Relaxed point defects in Nb2O5BeLi2 (R3m)

Each is one defect in a periodic cell, named by the atoms that it adds and removes. Nearby atoms may have rearranged, and its site needn't be the most stable one. Unless it was free, the lattice is the bulk crystal's, which may come from another functional.

One interstitial Be atom (Be13Li24Nb24O60, charge -4), loosely relaxed in r2SCAN:
121
Lattice="8.6152 4.974 0 0 9.9479 0 0 3.316 12.6947" pbc="T T T"
Nb 1.438 4.145 -0.001
Nb 1.441 9.122 0.003
O 1.438 2.483 1.312
O 2.874 4.97 1.314
O 5.744 4.967 1.313
O 1.438 7.464 1.312
O 4.312 7.465 1.316
O 7.18 7.458 1.325
O -0.001 9.949 1.324
O 5.745 9.949 1.316
O 8.61 9.946 1.318
O 2.881 9.955 1.315
O 4.314 12.43 1.306
O 7.179 12.433 1.312
Be 1.446 2.472 2.932
Be 2.855 4.978 2.941
Be 5.723 4.97 2.945
Be 1.41 7.469 2.926
Be 4.299 7.457 2.945
Be 2.865 9.949 2.938
Be 5.739 9.952 2.941
Be 8.602 9.968 2.939
Be 4.302 12.429 2.93
Be 7.164 12.45 2.94
Be 7.173 7.454 2.955
Be 8.605 14.913 2.957
O 0.001 3.316 3.443
O 2.87 3.297 3.414
O 1.406 5.824 3.403
O 4.289 5.808 3.413
O 7.161 5.797 3.449
O 2.852 8.297 3.427
O 5.739 8.295 3.443
O 1.44 10.778 3.427
O 4.307 10.774 3.44
O 7.162 10.784 3.438
O 5.727 13.26 3.43
O 8.601 13.262 3.421
Li 2.77 6.646 4.84
Li 0.016 1.656 4.923
Li 1.32 4.076 4.863
Li 4.179 4.119 4.869
Li 5.71 6.617 4.949
Li 1.465 9.118 4.912
Li 4.3 9.116 4.901
Li 7.138 9.086 4.906
Li 2.863 11.604 4.92
Li 5.738 11.621 4.896
Li 8.581 11.656 4.897
Li 7.143 14.174 4.983
O 2.66 4.922 5.793
O 0.103 9.966 5.937
O 1.466 2.468 6.049
O 5.457 4.964 5.995
O 1.379 7.495 6.036
O 4.204 7.509 5.968
O 7.199 7.463 6.02
O 2.935 9.959 6.038
O 8.524 9.955 5.998
O 7.165 12.448 6.029
O 5.739 9.904 6.072
O 4.313 12.401 6.053
Be 5.784 5.666 7.344
Nb 3.814 5.829 7.308
Nb 0.014 3.362 7.417
Nb 1.322 5.797 7.389
Nb 5.736 8.176 7.435
Nb 7.157 10.787 7.427
Nb 2.889 13.347 7.422
Nb 5.746 13.26 7.435
Nb 2.869 8.329 7.462
Nb 0.001 8.383 7.466
Nb 1.551 10.758 7.492
Nb 4.337 10.771 7.453
Nb 7.722 15.797 7.615
O 1.421 7.438 8.833
O 5.76 9.9 8.803
O 8.565 9.961 8.832
O 4.327 12.43 8.845
O 7.174 12.422 8.828
O 1.505 12.466 8.844
O 5.931 14.944 8.8
O 2.771 4.995 8.934
O 4.297 7.46 8.869
O 7.281 7.517 8.904
O 2.968 9.951 8.889
O 0.195 9.853 9.12
Li 5.769 6.613 9.939
Li 1.419 4.142 9.995
Li 0.015 6.641 9.985
Li 2.866 6.63 9.992
Li 4.35 9.085 10.004
Li 7.194 9.113 9.999
Li 2.908 11.641 10.007
Li 5.755 11.618 10.006
Li 4.326 14.139 9.95
Li 7.252 14.092 10.014
Li 1.543 9.05 10.051
Li 0.105 11.61 10.067
O 4.319 5.799 11.333
O 2.873 8.289 11.348
O 5.748 8.29 11.345
O 4.317 10.777 11.349
O 7.18 10.774 11.346
O 5.751 13.26 11.338
O 0.014 3.318 11.353
O 1.427 5.805 11.355
O -0.001 8.272 11.368
O 1.457 10.79 11.372
O 2.876 13.26 11.352
O 7.186 15.752 11.354
Nb 2.88 4.978 12.679
Nb 4.308 7.458 12.681
Nb 7.186 7.464 12.687
Nb 0.005 9.946 12.687
Nb 2.876 9.948 12.693
Nb 5.749 9.945 12.69
Nb 8.612 9.943 12.691
Nb 4.316 12.441 12.686
Nb 7.178 12.432 12.692
Nb 5.746 14.917 12.68

One interstitial Be atom (Be13Li24Nb24O60, charge +1, atomic moments summing to 1 μB), loosely relaxed in r2SCAN:
121
Lattice="8.6152 4.974 0 0 9.9479 0 0 3.316 12.6947" pbc="T T T"
O 1.439 2.5 1.296
O 7.165 7.44 1.287
O 1.435 7.463 1.299
O 5.736 9.941 1.295
O 8.613 9.946 1.295
O 2.874 9.954 1.295
O 7.175 12.439 1.298
O 4.318 12.461 1.286
O 8.608 14.924 1.297
O 2.967 5.033 1.39
O 5.67 5.018 1.401
O 4.309 7.351 1.393
Be 4.317 5.799 1.913
Be 1.402 2.461 2.908
Be 1.416 7.473 2.905
Be 7.193 7.467 2.899
Be 0.041 9.938 2.913
Be 8.57 9.936 2.908
Be 2.859 9.998 2.907
Be 5.752 9.994 2.908
Be 4.31 12.422 2.899
Be 7.21 12.406 2.914
Be 5.966 4.844 3.011
Be 2.657 4.852 3.001
Be 4.306 7.724 2.994
O 0.018 8.281 3.446
O 8.59 8.279 3.439
O 1.434 10.781 3.441
O 4.306 10.807 3.438
O 7.177 10.779 3.441
O 2.831 3.3 3.462
O 1.398 5.78 3.463
O 4.306 5.794 3.464
O 7.216 5.779 3.471
O 2.874 8.338 3.462
O 5.737 8.336 3.462
O 5.785 13.243 3.471
Li 0.008 6.613 4.845
Li 8.607 6.614 4.844
Li 1.457 9.124 4.845
Li 7.159 9.122 4.842
Li 2.86 11.626 4.842
Li 5.756 11.624 4.844
Li 1.363 4.104 4.895
Li 4.307 4.128 4.861
Li 2.858 6.642 4.86
Li 5.758 6.642 4.86
Li 4.308 9.206 4.896
Li 7.257 14.05 4.901
O 1.432 2.484 6.069
O 2.871 4.974 6.059
O 5.748 4.973 6.059
O 1.438 7.461 6.066
O 4.309 7.464 6.058
O 7.18 7.461 6.065
O 0.008 9.946 6.071
O 8.611 9.946 6.069
O 2.872 9.956 6.069
O 5.745 9.956 6.07
O 4.309 12.437 6.067
O 7.187 12.431 6.071
Nb 0.001 3.315 7.428
Nb 1.438 5.8 7.424
Nb 4.311 5.802 7.42
Nb 0.004 8.288 7.43
Nb 2.876 8.291 7.424
Nb 5.744 8.29 7.423
Nb 1.439 10.777 7.429
Nb 4.308 10.78 7.429
Nb 7.183 10.776 7.429
Nb 2.872 13.266 7.424
Nb 5.748 13.267 7.425
Nb 7.181 15.747 7.424
O 0.004 4.973 8.775
O 2.874 4.976 8.772
O 1.439 7.459 8.774
O 4.309 7.46 8.767
O 7.181 7.458 8.77
O 0 9.947 8.776
O 2.873 9.95 8.774
O 5.745 9.95 8.772
O 1.437 12.438 8.776
O 4.309 12.442 8.773
O 7.181 12.436 8.776
O 5.746 14.922 8.771
Li 1.442 4.148 10.044
Li 0.005 6.63 10.047
Li 2.869 6.632 10.034
Li 5.755 6.628 10.029
Li 1.433 9.113 10.037
Li 4.308 9.121 10.024
Li 7.189 9.111 10.032
Li 0 11.606 10.043
Li 2.876 11.616 10.037
Li 5.744 11.613 10.037
Li 4.312 14.093 10.045
Li 7.181 14.088 10.044
O 5.77 8.277 11.245
O 1.446 5.812 11.312
O 4.324 5.783 11.279
O 2.869 8.288 11.272
O 8.612 8.292 11.313
O 1.41 10.792 11.279
O 4.312 10.784 11.272
O 7.207 10.774 11.28
O 2.875 13.27 11.313
O 5.745 13.253 11.312
O 8.613 13.261 11.314
O 7.177 15.752 11.313
Nb 4.325 7.452 12.596
Nb 5.762 9.942 12.596
Nb 2.833 9.976 12.616
Nb 0.007 4.981 12.661
Nb 2.876 4.993 12.659
Nb 1.437 7.478 12.665
Nb 7.174 7.462 12.664
Nb 1.427 12.444 12.662
Nb 4.296 12.428 12.665
Nb 7.17 12.422 12.66
Nb 5.742 14.919 12.66
Nb 8.604 14.928 12.662

One interstitial Be atom (Be13Li24Nb24O60, charge -1, atomic moments summing to 1 μB), loosely relaxed in r2SCAN:
121
Lattice="8.6152 4.974 0 0 9.9479 0 0 3.316 12.6947" pbc="T T T"
Nb 7.172 4.148 -0.001
Nb 4.303 4.15 0.002
O 1.432 2.488 1.317
O 2.867 4.982 1.331
O 5.732 4.984 1.339
O 1.424 7.47 1.3
O 4.301 7.462 1.331
O 7.184 7.47 1.304
O 0.002 9.955 1.311
O 2.863 9.953 1.315
O 5.742 9.95 1.318
O 8.608 9.954 1.315
O 4.301 12.427 1.307
O 7.178 12.433 1.315
Be 1.436 2.489 2.932
Be 5.795 4.947 2.94
Be 2.808 4.965 2.933
Be 1.369 7.501 2.882
Be 4.285 7.523 2.934
Be 7.22 7.49 2.889
Be 5.744 9.948 2.933
Be 2.852 9.953 2.931
Be 8.602 9.964 2.93
Be 4.303 12.387 2.892
Be 7.163 12.434 2.927
Be 8.609 14.939 2.924
O 1.401 5.827 3.444
O 7.192 5.826 3.429
O 2.836 8.31 3.444
O 5.732 13.245 3.432
O 8.594 13.279 3.442
O 0.001 3.329 3.453
O 2.87 3.31 3.454
O 4.234 5.847 3.523
O 5.75 8.296 3.454
O 1.427 10.787 3.468
O 4.299 10.771 3.454
O 7.168 10.781 3.469
Li 2.469 6.868 4.749
Li 6.136 6.81 4.785
Li 4.352 13.668 4.788
Li 0.07 1.661 4.906
Li 1.442 4.153 4.889
Li 4.304 9.114 4.889
Li 1.376 9.18 4.892
Li 7.229 9.161 4.89
Li 2.859 11.546 4.891
Li 5.776 11.543 4.909
Li 8.536 11.626 4.892
Li 7.15 14.11 4.904
Be 4.276 5.824 5.138
O 5.552 5.09 5.681
O 2.992 5.059 5.912
O 4.294 7.317 5.913
O 1.479 2.5 6.081
O 0.03 4.988 6.059
O 1.383 7.495 6.059
O 7.239 7.457 6.092
O 2.871 9.919 6.06
O 5.756 9.905 6.085
O 4.339 12.387 6.094
O 7.173 12.454 6.081
O 8.594 14.917 6.081
Nb 1.465 5.831 7.448
Nb 5.76 8.231 7.448
Nb 2.923 13.275 7.449
Nb 0.044 3.322 7.458
Nb 4.395 5.754 7.523
Nb 0.005 8.284 7.476
Nb 2.865 8.254 7.45
Nb 4.32 10.736 7.46
Nb 7.194 10.749 7.458
Nb 1.464 10.784 7.458
Nb 5.781 13.305 7.484
Nb 7.158 15.696 7.481
O 0.019 4.98 8.831
O 1.442 7.461 8.847
O 7.189 7.464 8.83
O 2.872 9.932 8.832
O 5.743 9.911 8.808
O 0.024 9.962 8.84
O 4.309 12.424 8.831
O 7.179 12.407 8.841
O 1.467 12.453 8.811
O 2.874 4.965 8.852
O 4.318 7.465 8.854
O 5.782 14.899 8.967
Li 1.453 4.158 10.038
Li 0.006 6.625 10.047
Li 2.886 6.627 10.045
Li 1.446 9.121 10.049
Li 4.307 9.098 10.045
Li 7.179 9.109 10.043
Li 2.881 11.609 10.042
Li 5.741 11.606 10.04
Li 8.61 16.582 10.038
Li 5.751 6.627 10.067
Li 4.316 14.088 10.065
Li 7.188 14.089 10.069
O 1.434 5.809 11.341
O 0 8.292 11.34
O 8.607 8.293 11.338
O 1.435 10.781 11.337
O 4.306 10.777 11.344
O 7.172 10.776 11.34
O 2.871 13.265 11.342
O 7.178 15.76 11.349
O 4.302 5.81 11.353
O 2.871 8.294 11.35
O 5.738 8.295 11.354
O 5.738 13.259 11.351
Nb 0.001 4.98 12.68
Nb 2.862 4.977 12.684
Nb 1.431 7.463 12.69
Nb 2.87 9.954 12.689
Nb 5.735 9.954 12.693
Nb 1.433 12.442 12.678
Nb 4.302 12.433 12.692
Nb 7.177 12.439 12.683
Nb 5.743 14.925 12.686
Nb 8.608 14.926 12.681

One interstitial Nb atom (Be12Li24Nb25O60, charge +1), loosely relaxed in r2SCAN:
121
Lattice="8.6152 4.974 0 0 9.9479 0 0 3.316 12.6947" pbc="T T T"
Nb 0.024 1.671 0.021
Nb 1.462 4.158 0.008
Nb 4.326 4.153 0.023
Nb 2.891 6.645 0.025
Nb 1.45 9.129 0.014
Nb 4.328 9.12 0.025
Nb 7.202 9.13 0.025
Nb 5.763 11.613 0.014
Nb 7.195 14.104 0.019
O 1.497 2.484 1.301
O 0.031 5.031 1.3
O 1.451 7.48 1.335
O 0.02 9.958 1.342
O 2.891 9.959 1.336
O 5.765 9.959 1.344
O 4.331 12.435 1.335
O 7.2 12.445 1.335
O 2.897 4.987 1.35
O 5.765 5 1.385
O 4.345 7.46 1.388
O 7.216 7.478 1.406
Li 5.857 6.685 2.404
Be 1.562 2.552 2.9
Be 0.124 5.053 2.899
Be 1.43 7.485 2.947
Be 0.051 9.936 2.946
Be 2.862 10 2.943
Be 5.761 10.003 2.946
Be 4.324 12.413 2.947
Be 7.219 12.401 2.943
Be 5.738 4.76 3.011
Be 2.886 4.978 2.958
Be 4.14 7.583 3.009
Be 7.549 7.687 3.057
O 0.27 3.474 3.283
O 2.957 3.335 3.479
O 4.387 5.833 3.535
O 7.222 5.767 3.527
O 1.498 5.869 3.479
O 0.018 8.29 3.494
O 2.838 8.344 3.509
O 5.737 8.341 3.516
O 1.471 10.802 3.475
O 4.316 10.791 3.494
O 7.218 10.796 3.475
O 5.768 13.201 3.509
Li 0.269 1.448 4.918
Li 1.307 4.07 4.889
Li 4.183 4.072 4.939
Li 0.006 6.643 4.902
Li 2.744 6.561 4.937
Li 1.458 9.048 4.917
Li 4.237 9.278 4.905
Li 7.134 9.47 4.923
Li 2.878 11.61 4.901
Li 5.691 11.667 4.917
Li 7.279 13.964 4.9
Nb 6.012 6.788 5.287
O 7.705 7.774 5.275
O 2.821 4.946 6.141
O 5.656 4.895 6.104
O 4.195 7.427 6.102
O 2.818 9.916 6.147
O 5.647 9.95 6.143
O 8.59 10.02 6.101
O 1.484 12.378 6.1
O 4.261 12.412 6.148
O 7.124 12.406 6.144
O 8.572 14.839 6.142
O 1.391 7.432 6.151
Nb 8.508 8.228 7.315
Nb 1.368 5.76 7.496
Nb 4.227 5.758 7.545
Nb 2.803 8.262 7.52
Nb 5.62 8.26 7.537
Nb 1.375 10.746 7.487
Nb 7.121 10.74 7.487
Nb 4.24 10.759 7.515
Nb 2.803 13.225 7.496
Nb 5.685 13.216 7.52
Nb 8.564 13.219 7.514
Nb 7.097 15.654 7.536
O 7.112 7.421 8.789
O 8.534 9.87 8.788
O 1.328 12.405 8.788
O 2.777 4.919 8.861
O 1.378 7.415 8.858
O 4.208 7.394 8.9
O 0.005 9.905 8.865
O 2.812 9.926 8.854
O 5.707 9.975 8.863
O 4.24 12.41 8.862
O 7.131 12.395 8.855
O 5.637 14.869 8.899
Li 1.366 4.107 10.062
Li 2.836 6.61 10.113
Li 5.707 6.608 10.11
Li 1.412 9.12 10.105
Li 4.288 9.101 10.097
Li 7.17 9.089 10.055
Li 2.843 11.591 10.105
Li 5.729 11.592 10.102
Li 8.587 11.591 10.103
Li 4.272 14.065 10.113
Li 7.16 14.084 10.102
Li 8.583 16.584 10.058
O 0.007 3.328 11.365
O 1.447 5.809 11.36
O 4.325 5.809 11.369
O 0.015 8.298 11.364
O 2.893 8.304 11.37
O 5.758 8.29 11.354
O 1.459 10.791 11.363
O 4.317 10.785 11.36
O 7.208 10.79 11.361
O 2.888 13.259 11.364
O 5.76 13.26 11.374
O 7.188 15.766 11.358
Nb 0.019 9.974 12.691
Nb 5.767 9.96 12.67
Nb 2.896 14.927 12.693

One interstitial Nb atom (Be12Li24Nb25O60, charge +3, atomic moments summing to 1.8 μB), loosely relaxed in r2SCAN:
121
Lattice="8.6152 4.974 0 0 9.9479 0 0 3.316 12.6947" pbc="T T T"
Nb 0.008 1.654 0.012
Nb 1.439 4.144 0.013
Nb 4.305 4.14 0.014
Nb 0.001 6.63 0.007
Nb 2.868 6.627 0.005
Nb 1.435 9.118 0.015
Nb 4.307 9.121 0.017
Nb 2.873 11.603 0.01
Nb 5.744 11.602 0.012
Nb 7.185 14.088 0.001
O 1.445 2.485 1.332
O 0 4.975 1.338
O 2.872 4.975 1.345
O 1.433 7.457 1.338
O 2.868 9.949 1.335
O 5.753 9.946 1.342
O 4.307 12.426 1.332
O 7.184 12.432 1.335
O 8.608 14.919 1.347
O 5.743 4.977 1.367
O 4.314 7.456 1.379
O 7.189 7.462 1.366
Li 5.768 6.677 2.382
Be 6.082 4.512 2.822
Be 3.714 7.358 2.828
Be 7.429 8.048 2.803
Be 1.498 2.51 2.933
Be 0.089 5.09 2.946
Be 1.313 7.486 2.95
Be 0.065 9.895 2.948
Be 2.832 9.981 2.934
Be 5.765 10.016 2.947
Be 7.22 12.327 2.944
Be 4.296 12.373 2.934
Be 2.821 4.943 2.954
O 2.902 3.314 3.493
O 0.145 3.408 3.483
O 1.415 5.846 3.494
O 4.086 5.96 3.536
O 2.734 8.346 3.485
O 6.047 8.405 3.519
O 4.297 10.745 3.494
O 1.413 10.791 3.494
O 7.229 10.79 3.491
O 5.753 13.11 3.479
O 8.594 13.24 3.49
O 7.084 5.537 3.552
Nb 5.737 6.66 4.824
Li 0.176 1.638 4.898
Li 4.223 4.031 4.887
Li 1.421 4.137 4.914
Li 2.69 6.592 4.915
Li 1.442 9.12 4.914
Li 4.228 9.273 4.882
Li 7.231 9.296 4.917
Li 2.875 11.608 4.905
Li 5.74 11.623 4.911
Li 8.6 11.613 4.93
Li 7.288 13.979 4.929
O 1.445 2.489 6.14
O 5.725 4.923 6.119
O 0.009 4.981 6.147
O 2.87 4.973 6.141
O 1.423 7.465 6.147
O 4.266 7.494 6.106
O 7.233 7.475 6.1
O 0 9.948 6.137
O 5.744 9.947 6.134
O 2.864 9.953 6.138
O 4.306 12.427 6.141
O 7.18 12.426 6.147
Nb 0.014 3.317 7.498
Nb 1.435 5.803 7.503
Nb 4.298 5.795 7.505
Nb 0 8.289 7.504
Nb 2.859 8.295 7.498
Nb 5.748 8.297 7.5
Nb 1.438 10.776 7.499
Nb 4.307 10.775 7.496
Nb 7.181 10.776 7.502
Nb 2.873 13.261 7.499
Nb 5.741 13.25 7.501
Nb 7.187 15.741 7.5
O 0.001 4.97 8.839
O 2.872 4.975 8.843
O 1.437 7.463 8.842
O 4.307 7.462 8.834
O 7.181 7.458 8.834
O 2.873 9.945 8.838
O 5.742 9.945 8.837
O 1.436 12.436 8.84
O 4.306 12.431 8.838
O 7.176 12.434 8.841
O 5.741 14.92 8.837
O 8.612 14.924 8.842
Li 1.438 4.142 10.116
Li 0.004 6.629 10.112
Li 2.871 6.63 10.116
Li 5.743 6.627 10.11
Li 1.435 9.116 10.113
Li 4.299 9.111 10.101
Li 7.191 9.113 10.102
Li 0.003 11.602 10.111
Li 2.87 11.607 10.112
Li 5.741 11.615 10.102
Li 4.306 14.091 10.117
Li 7.18 14.095 10.111
O 5.743 8.278 11.344
O 4.301 10.781 11.347
O 7.19 10.777 11.343
O 0.003 3.314 11.362
O 1.438 5.801 11.365
O 4.309 5.801 11.365
O 0.005 8.289 11.36
O 2.875 8.285 11.362
O 1.436 10.776 11.363
O 2.874 13.258 11.368
O 5.741 13.261 11.361
O 7.18 15.746 11.36
Nb 5.745 9.946 12.647
Nb 7.181 12.441 12.692

One interstitial Nb atom (Be12Li24Nb25O60, charge +5), loosely relaxed in r2SCAN:
121
Lattice="8.6152 4.974 0 0 9.9479 0 0 3.316 12.6947" pbc="T T T"
Nb 0.003 1.659 0.014
Nb 1.436 4.147 0.012
Nb 4.306 4.141 0.008
Nb 0 6.635 0.012
Nb 2.869 6.632 0.01
Nb 1.434 9.12 0.016
Nb 4.308 9.121 0.012
Nb 7.181 9.124 0.009
Nb 2.872 11.605 0.012
Nb 5.741 11.605 0.013
Nb 7.18 14.091 0.014
O 1.436 2.489 1.337
O 0.001 4.979 1.337
O 1.436 7.461 1.338
O 2.872 9.946 1.338
O 4.304 12.432 1.338
O 7.177 12.435 1.337
O 2.881 4.978 1.352
O 5.742 4.988 1.379
O 4.335 7.445 1.377
O 7.171 7.457 1.379
O 5.745 9.938 1.352
O 8.604 14.929 1.354
Li 5.796 6.611 2.327
Be 1.479 2.484 2.924
Be 5.599 4.63 2.899
Be 2.685 4.866 2.901
Be 0.031 5.039 2.926
Be 1.376 7.463 2.925
Be 4.012 7.583 2.891
Be 7.421 7.737 2.91
Be 0.134 9.873 2.917
Be 2.846 9.99 2.924
Be 5.747 10.146 2.906
Be 4.267 12.372 2.927
Be 7.2 12.402 2.924
O 2.861 3.309 3.493
O 0.078 3.389 3.511
O 1.435 5.811 3.492
O 2.809 8.319 3.51
O 1.441 10.778 3.495
O 4.302 10.77 3.493
O 7.181 10.793 3.494
O 5.714 13.17 3.51
O 8.612 13.263 3.495
O 4.412 5.817 3.579
O 7.147 5.841 3.647
O 5.815 8.206 3.594
Li 0.199 1.607 4.864
Li 4.145 3.98 4.885
Li 1.394 4.123 4.902
Li 2.665 6.581 4.88
Li 1.465 9.101 4.893
Li 4.25 9.316 4.874
Li 7.244 9.343 4.881
Li 2.86 11.599 4.897
Li 8.609 11.621 4.897
Li 5.741 11.653 4.9
Li 7.319 13.954 4.862
Nb 5.791 6.62 4.969
O 4.258 7.491 6.04
O 1.45 2.488 6.147
O 0.01 4.982 6.149
O 2.873 4.971 6.13
O 1.427 7.46 6.143
O 7.26 7.501 6.065
O 0.008 9.945 6.136
O 5.748 9.95 6.13
O 2.87 9.955 6.143
O 4.307 12.425 6.147
O 7.185 12.426 6.146
O 5.75 14.845 6.058
Nb 0.028 3.326 7.491
Nb 1.437 5.801 7.496
Nb 4.295 5.794 7.482
Nb 0.01 8.286 7.496
Nb 2.857 8.298 7.479
Nb 5.746 8.306 7.482
Nb 1.446 10.773 7.497
Nb 4.311 10.779 7.495
Nb 7.183 10.781 7.498
Nb 5.747 13.241 7.488
Nb 2.872 13.261 7.498
Nb 7.201 15.741 7.486
O 0.001 4.965 8.818
O 2.878 4.977 8.819
O 1.447 7.461 8.815
O 4.316 7.457 8.802
O 7.176 7.457 8.805
O 0.001 9.949 8.819
O 2.879 9.938 8.813
O 5.745 9.944 8.816
O 1.435 12.435 8.82
O 4.317 12.441 8.817
O 7.177 12.441 8.817
O 5.746 14.931 8.805
Li 1.436 4.143 10.148
Li 0.005 6.633 10.14
Li 2.873 6.629 10.141
Li 5.746 6.628 10.139
Li 1.441 9.116 10.145
Li 4.3 9.111 10.126
Li 7.192 9.113 10.13
Li 0.002 11.604 10.146
Li 2.871 11.607 10.141
Li 5.745 11.624 10.13
Li 4.306 14.094 10.144
Li 7.181 14.096 10.144
O 5.744 8.276 11.337
O 4.298 10.783 11.339
O 7.192 10.784 11.339
O 1.436 5.804 11.364
O 4.307 5.802 11.362
O 0.001 8.292 11.362
O 2.873 8.29 11.36
O 8.614 8.29 11.366
O 1.436 10.778 11.365
O 2.872 13.263 11.366
O 5.743 13.264 11.361
O 7.178 15.751 11.364
Nb 5.746 9.947 12.634

One interstitial Nb atom (Be12Li24Nb25O60, charge -1), loosely relaxed in r2SCAN:
121
Lattice="8.6152 4.974 0 0 9.9479 0 0 3.316 12.6947" pbc="T T T"
Nb 2.871 1.66 0.013
Nb 1.472 4.17 0.005
Nb -0.001 6.635 0.013
Nb 1.406 9.138 0.006
Nb 5.741 11.563 0.005
Nb 5.744 6.633 1.194
O 1.465 2.513 1.337
O 0.034 4.989 1.34
O 2.904 4.992 1.331
O 1.408 7.483 1.339
O 5.745 9.913 1.332
O 2.841 9.964 1.34
O 4.313 12.399 1.339
O 7.172 12.398 1.337
O 8.588 14.94 1.327
O 5.744 4.641 1.539
O 4.019 7.63 1.537
O 7.47 7.63 1.539
Be 1.471 2.503 2.942
Be 0.029 4.996 2.943
Be 2.88 4.978 2.931
Be 1.403 7.475 2.943
Be 5.743 9.941 2.933
Be 2.844 9.972 2.943
Be 4.304 12.399 2.943
Be 7.182 12.401 2.942
Be 8.609 14.929 2.929
Be 5.73 4.807 3.094
Be 7.33 7.538 3.094
Be 4.169 7.557 3.093
O 2.889 3.312 3.487
O 1.441 5.822 3.487
O 4.285 5.782 3.542
O 7.211 5.796 3.541
O 5.737 8.323 3.543
O 1.433 10.797 3.485
O 4.294 10.767 3.488
O 7.192 10.766 3.488
O 8.597 13.261 3.485
O 0.074 3.36 3.604
O 2.8 8.334 3.604
O 5.742 13.182 3.605
Li 1.428 4.142 4.841
Li 5.745 6.634 4.83
Li 1.443 9.116 4.84
Li 2.874 11.606 4.841
Li 5.745 11.616 4.845
Li 8.612 11.607 4.841
Li 0.06 1.628 4.868
Li 4.25 4.109 4.87
Li 2.815 6.603 4.865
Li 4.306 9.187 4.874
Li 7.18 9.185 4.871
Li 7.235 14.06 4.865
O 1.448 2.481 6.085
O 2.862 4.969 6.082
O 5.744 4.976 6.071
O 1.425 7.456 6.084
O 4.306 7.463 6.077
O 7.18 7.464 6.076
O 0.009 9.944 6.081
O 2.873 9.959 6.089
O 5.744 9.96 6.092
O 8.614 9.959 6.089
O 4.299 12.429 6.09
O 7.188 12.431 6.09
Nb 0.008 3.312 7.421
Nb 1.437 5.802 7.44
Nb 4.306 5.8 7.427
Nb 0.004 8.292 7.44
Nb 2.866 8.288 7.421
Nb 5.743 8.29 7.436
Nb 1.436 10.775 7.44
Nb 4.308 10.779 7.45
Nb 7.181 10.78 7.45
Nb 2.872 13.267 7.44
Nb 5.742 13.272 7.421
Nb 7.183 15.749 7.426
O 0.019 4.961 8.771
O 2.873 4.977 8.785
O 4.29 7.448 8.761
O 7.197 7.449 8.761
O 1.446 7.466 8.782
O 2.854 9.936 8.772
O 5.744 9.946 8.786
O 1.427 12.44 8.783
O 4.308 12.461 8.772
O 7.179 12.462 8.77
O 5.744 14.918 8.772
O 8.613 14.925 8.786
Li 4.087 8.986 9.943
Li 7.403 8.983 9.945
Li 5.744 11.87 9.946
Li 1.446 4.177 10.123
Li 5.745 6.486 10.056
Li 2.895 6.606 10.119
Li 0.129 6.706 10.063
Li 1.428 9.15 10.122
Li 2.746 11.679 10.062
Li 4.275 14.09 10.118
Li 7.213 14.089 10.119
Li 8.594 16.553 10.12
O 5.745 7.977 11.124
O 4.04 10.934 11.129
O 7.451 10.935 11.127
O 0.002 3.316 11.317
O 1.484 5.827 11.341
O 4.301 5.752 11.338
O 0.041 8.324 11.338
O 2.874 8.291 11.313
O 1.388 10.797 11.338
O 2.832 13.298 11.338
O 5.745 13.265 11.313
O 7.184 15.699 11.34
Nb 5.745 9.949 11.667
Nb 4.344 7.447 12.683
Nb 7.143 7.45 12.684
Nb 2.874 9.987 12.684
Nb 8.608 9.988 12.684
Nb 4.276 12.418 12.684
Nb 7.212 12.414 12.684
